Relaxed surfaces of CaTlN (P4/nmm)

Miller indices refer to the conventional cell with roughly a = 3.7 Å, c = 8.6 Å. A slab's termination, or an adsorbate's site, needn't be the most stable one. Unless it was free, the lattice is the bulk crystal's, which may come from another functional.

A (110) slab (10 Ca, 10 N and 10 Tl atoms), relaxed in r2SCAN:
30
Lattice="5.2176 0 0 0 8.4642 0 0 0 25.4552" pbc="T T F"
Tl 0 0.892 7.146
Tl 2.609 7.572 7.146
N 0 2.979 7.705
Ca 2.609 3.178 7.708
Ca 0 5.286 7.708
N 2.609 5.486 7.705
Tl 2.609 0.802 10.017
Tl 0 7.662 10.017
N 2.609 2.976 10.168
Ca 0 3.096 10.187
Ca 2.609 5.368 10.187
N 0 5.488 10.168
Tl 0 0.804 12.728
N 0 2.967 12.728
Ca 2.609 3.12 12.728
Ca 0 5.344 12.728
N 2.609 5.497 12.728
Tl 2.609 7.661 12.728
N 2.609 2.976 15.287
Ca 0 3.096 15.268
Ca 2.609 5.368 15.268
N 0 5.488 15.287
Tl 2.609 0.802 15.439
Tl 0 7.662 15.439
N 0 2.979 17.75
Ca 2.609 3.178 17.747
Ca 0 5.286 17.747
N 2.609 5.486 17.75
Tl 0 0.892 18.309
Tl 2.609 7.572 18.309

A (001) slab (4 Ca, 4 N and 4 Tl atoms), relaxed in r2SCAN:
12
Lattice="3.6894 0 0 0 3.6894 0 0 0 30.2918" pbc="T T F"
Tl 2.767 2.767 7.352
N 2.767 2.767 9.595
Ca 0.922 0.922 9.77
Ca 2.767 2.767 11.941
N 0.922 0.922 12.141
Tl 0.922 0.922 14.283
Tl 2.767 2.767 16.009
N 2.767 2.767 18.151
Ca 0.922 0.922 18.351
Ca 2.767 2.767 20.522
N 0.922 0.922 20.697
Tl 0.922 0.922 22.939

A (111) slab (10 Ca, 10 N and 10 Tl atoms), relaxed in r2SCAN:
30
Lattice="5.2176 0 0 2.6088 8.8571 0 0 0 26.9974" pbc="T T F"
Tl 5.219 0.761 7.036
N 5.216 2.485 8.381
Ca 2.61 2.663 8.44
Ca 5.218 4.677 9.046
N 2.608 4.836 9.119
Tl 2.609 6.972 9.062
Tl 5.218 8.493 9.876
N 2.609 1.673 10.676
Ca 5.218 1.818 10.716
Ca 2.609 3.982 11.437
N 5.217 4.096 11.45
Tl 5.218 6.174 12.01
Tl 2.609 7.729 12.389
N 5.218 0.913 13.122
Ca 2.609 1.069 13.153
Ca 5.218 3.178 13.844
N 2.609 3.334 13.876
Tl 2.609 5.374 14.609
Tl 5.217 6.93 14.988
N 2.609 0.151 15.547
Ca 5.217 0.265 15.56
Ca 2.609 2.428 16.282
N 5.218 2.573 16.321
Tl 5.217 4.611 17.121
Tl 2.608 6.132 17.935
N 2.609 8.268 17.878
Ca 5.217 8.427 17.951
Ca 5.217 1.584 18.558
N 2.61 1.762 18.617
Tl 2.607 3.485 19.961

A (113) slab (12 Ca, 12 N and 12 Tl atoms), relaxed in r2SCAN:
36
Lattice="5.2176 0 0 2.6088 11.528 0 0 0 29.219" pbc="T T F"
Tl 5.218 0.687 7.103
N 5.218 1.124 9.237
Ca 2.609 1.199 9.411
Tl 5.219 9.354 9.426
Ca 5.218 2.84 10.781
N 2.609 2.945 10.89
N 5.218 10.973 11.013
Tl 2.608 7.85 11.135
Ca 2.609 11.104 11.113
Tl 2.608 4.87 11.742
Ca 2.609 1.23 12.676
N 5.218 1.347 12.723
N 2.609 9.245 12.859
Ca 5.218 9.439 12.957
Tl 5.218 5.953 13.069
Tl 5.218 2.903 14.207
Ca 2.609 10.994 14.495
N 5.218 7.485 14.598
N 5.218 11.159 14.621
Ca 2.609 7.65 14.724
Tl 2.609 4.213 15.012
Tl 2.609 1.163 16.15
Ca 5.218 9.205 16.262
N 2.609 9.399 16.36
N 2.609 5.769 16.496
Ca 5.218 5.886 16.543
Tl 5.218 2.245 17.477
Ca 2.609 7.54 18.106
Tl 2.61 10.794 18.084
N 5.218 7.671 18.206
N 5.218 4.17 18.329
Ca 2.609 4.276 18.438
Ca 5.218 5.917 19.808
Tl 5.216 9.29 19.793
N 2.609 5.991 19.982
Tl 2.609 6.429 22.116
